Relaxed structures: Pm-3m PaIr3(100) on Pm-3m BaZrO3(100)

1 cell of PaIr3(100) on 1 of BaZrO3(100), with [001] along [010]; the film is strained by +3.6% and +3.6% in the plane and −3.0% along its normal. The learned potential PET-MAD placed the film on the substrate, for up to three pairs of terminations. DFT then relaxed up to 6 Å on each side of the interface, with the rest of the substrate held and the rest of the film rigid, and the same atoms of each slab alone.

The interface (5 Ba, 9 Ir, 15 O, 3 Pa and 5 Zr atoms), relaxed in r2SCAN+rVV10:
37
Lattice="4.1947 0 0 0 4.1947 0 0 0 44.8" pbc="T T F"
O 2.089 2.092 6.937
Ba 0.007 0.002 7.087
Zr 2.098 2.097 8.978
O 4.193 2.091 9.004
O 2.095 4.192 9.004
O 2.097 2.096 11.129
Ba 0 4.194 11.151
O 2.097 0 13.218
O 0 2.097 13.218
Zr 2.097 2.097 13.218
Ba 0 0 15.316
O 2.097 2.097 15.316
O 2.097 0 17.413
O 0 2.097 17.413
Zr 2.097 2.097 17.413
Ba 0 0 19.51
O 2.097 2.097 19.51
O 0 2.104 21.614
Zr 2.097 2.09 21.613
O 2.097 4.19 21.602
O 2.098 2.074 23.706
Ba 4.194 4.172 23.677
O 2.089 0.031 25.781
Zr 2.096 2.086 25.852
O 4.193 2.411 25.871
Pa 0.004 3.943 27.904
Ir 2.1 1.927 28.496
Ir 0.003 1.901 30.081
Ir 2.1 4.016 30.074
Ir 2.101 1.89 32.083
Pa 0.003 3.993 32.054
Ir 0.004 1.897 34.005
Ir 2.099 3.99 34.003
Ir 2.103 1.896 35.962
Pa 0.005 3.995 36.05
Ir 0.011 1.898 37.775
Ir 2.105 3.986 37.776

The strained slab of Pm-3m PaIr3(100) alone (9 Ir and 3 Pa atoms), relaxed in r2SCAN+rVV10:
12
Lattice="4.1947 0 0 0 4.1947 0 0 0 23.04" pbc="T T F"
Pa 0.002 3.876 6.684
Ir 2.099 1.777 6.905
Ir 0.002 1.778 8.668
Ir 2.099 3.875 8.669
Ir 2.099 1.778 10.648
Pa 0.001 3.876 10.653
Ir 0.002 1.78 12.591
Ir 2.098 3.874 12.589
Ir 2.101 1.779 14.547
Pa 0.004 3.878 14.636
Ir 0.009 1.781 16.36
Ir 2.104 3.869 16.361

The interface (5 Ba, 9 Ir, 15 O, 3 Pa and 5 Zr atoms), relaxed in r2SCAN+rVV10:
37
Lattice="4.1947 0 0 0 4.1947 0 0 0 44.8" pbc="T T F"
O 0.002 2.095 6.908
Zr 2.095 2.093 6.936
O 2.101 4.192 6.909
Ba 4.193 4.192 8.843
O 2.1 2.096 8.919
O 0.001 2.095 11.029
Zr 2.095 2.096 11.038
O 2.1 4.194 11.031
Ba 0 0 13.114
O 2.097 2.097 13.114
O 2.097 0 15.211
O 0 2.097 15.211
Zr 2.097 2.097 15.211
Ba 0 0 17.308
O 2.097 2.097 17.308
O 2.097 0 19.406
O 0 2.097 19.406
Zr 2.097 2.097 19.406
Ba 0 0.001 21.486
O 2.098 2.098 21.504
O 2.098 0.002 23.556
O 0 2.099 23.556
Zr 2.098 2.099 23.602
Ba 0 0.002 25.487
O 2.098 2.1 25.767
Pa 2.098 2.101 28.106
Ir 0.001 0.005 28.497
Ir 2.099 0.005 30.186
Ir 0.001 2.102 30.187
Ir 0.001 0.005 32.171
Pa 2.099 2.103 32.15
Ir 2.099 0.007 34.101
Ir 0 2.101 34.099
Ir 0.003 0.006 36.058
Pa 2.1 2.105 36.147
Ir 2.106 0.009 37.871
Ir 0.006 2.096 37.872

The interface (5 Ba, 9 Ir, 15 O, 3 Pa and 5 Zr atoms), relaxed in r2SCAN+rVV10:
37
Lattice="4.1947 0 0 0 4.1947 0 0 0 44.8" pbc="T T F"
O 2.089 2.092 7.046
Ba 0.007 0.002 7.196
Zr 2.098 2.097 9.088
O 4.193 2.091 9.114
O 2.095 4.192 9.114
O 2.097 2.096 11.238
Ba 0 4.194 11.261
O 2.097 0 13.328
O 0 2.097 13.328
Zr 2.097 2.097 13.328
Ba 0 0 15.425
O 2.097 2.097 15.425
O 2.097 0 17.523
O 0 2.097 17.523
Zr 2.097 2.097 17.523
Ba 0 0 19.62
O 2.097 2.097 19.62
O 2.098 0.001 21.714
O 0.001 2.098 21.714
Zr 2.098 2.098 21.716
Ba 0.001 0.001 23.807
O 2.098 2.098 23.811
O 2.099 0.002 25.791
O 0.001 2.099 25.789
Zr 2.099 2.099 25.902
Ir 2.1 0 27.918
Ir 0.004 2.099 27.916
Pa 0.003 0.002 29.765
Ir 2.1 2.099 29.778
Ir 2.1 0.002 31.781
Ir 0.004 2.099 31.782
Pa 0.001 0 33.709
Ir 2.102 2.102 33.727
Ir 0.009 2.099 35.709
Ir 2.106 4.193 35.71
Ir 2.103 2.09 37.57
Pa 0.007 4.191 37.681

The strained slab of Pm-3m PaIr3(100) alone (9 Ir and 3 Pa atoms), relaxed in r2SCAN+rVV10:
12
Lattice="4.1947 0 0 0 4.1947 0 0 0 23.04" pbc="T T F"
Ir 2.113 0.007 6.676
Ir 0.017 2.106 6.676
Pa 0.015 0.009 8.401
Ir 2.113 2.105 8.489
Ir 2.112 0.009 10.463
Ir 0.016 2.105 10.463
Pa 0.013 0.007 12.388
Ir 2.114 2.108 12.407
Ir 2.118 0.005 14.389
Ir 0.021 2.105 14.389
Ir 2.115 2.096 16.249
Pa 0.019 0.003 16.36
